Relaxed point defects in La2Ir3Al9 (Cmcm)

Each is one defect in a periodic cell, named by the atoms that it adds and removes. Nearby atoms may have rearranged, and its site needn't be the most stable one. Unless it was free, the lattice is the bulk crystal's, which may come from another functional.

One interstitial H atom (Al36HIr12La8), relaxed in r2SCAN with the lattice free:
57
Lattice="0 -7.7236 0 -6.5791 11.5854 9.6193 0 0 -19.2385" pbc="T T T"
Ir 0 -0.006 -19.234
Al 0 -5.146 -18.859
Al -1.355 -3.411 -16.824
Al 0 -1.027 -16.833
Al -2.194 -1.304 -15.123
Al 0 -5.131 -14.757
Ir 0 -7.708 -14.429
Ir -2.235 3.876 -14.403
Al 0 -2.559 -14.113
Al -2.201 1.3 -13.732
Al 0 -6.703 -12.021
Al -1.407 -4.377 -12.021
H 0 -2.557 -12.021
La -2.101 -1.317 -12.021
La -4.48 2.558 -12.021
Al -2.201 1.3 -10.31
Al -4.4 5.177 -10.309
Al 0 -2.559 -9.929
Ir 0 -7.708 -9.613
Ir -4.339 0.001 -9.613
Ir -2.235 3.876 -9.639
Al 0 -5.131 -9.285
Al -2.194 -1.304 -8.919
Al -4.383 2.557 -8.916
Al -1.355 -3.411 -7.218
Al 0 -1.027 -7.209
La -2.123 1.292 -7.215
La -4.457 5.154 -7.207
Al -5.225 8.174 -7.205
Al -2.196 -1.304 -5.507
Al -4.386 2.557 -5.504
Al 0 -5.146 -5.183
Ir -4.344 0.014 -4.784
Ir 0 -0.006 -4.808
Ir -2.241 3.863 -4.81
Al 0 -2.586 -4.489
Al -2.18 1.315 -4.113
Al -4.378 5.162 -4.113
Al 0 -6.69 -2.402
Al -1.353 -4.326 -2.402
La -2.1 -1.303 -2.402
La -4.479 2.545 -2.402
Al -5.172 7.208 -2.402
Al -2.18 1.315 -0.69
Al -4.378 5.162 -0.691
Al 0 -2.586 -0.314
Ir -4.344 0.014 -0.019
Ir -2.241 3.863 0.006
Al -2.196 -1.304 0.703
Al -4.386 2.557 0.7
La -2.123 1.292 2.412
La -4.457 5.154 2.404
Al -5.225 8.174 2.402
Al -4.383 2.557 4.113
Ir -4.339 0.001 4.81
Al -4.4 5.177 5.506
Al -5.227 7.26 7.218
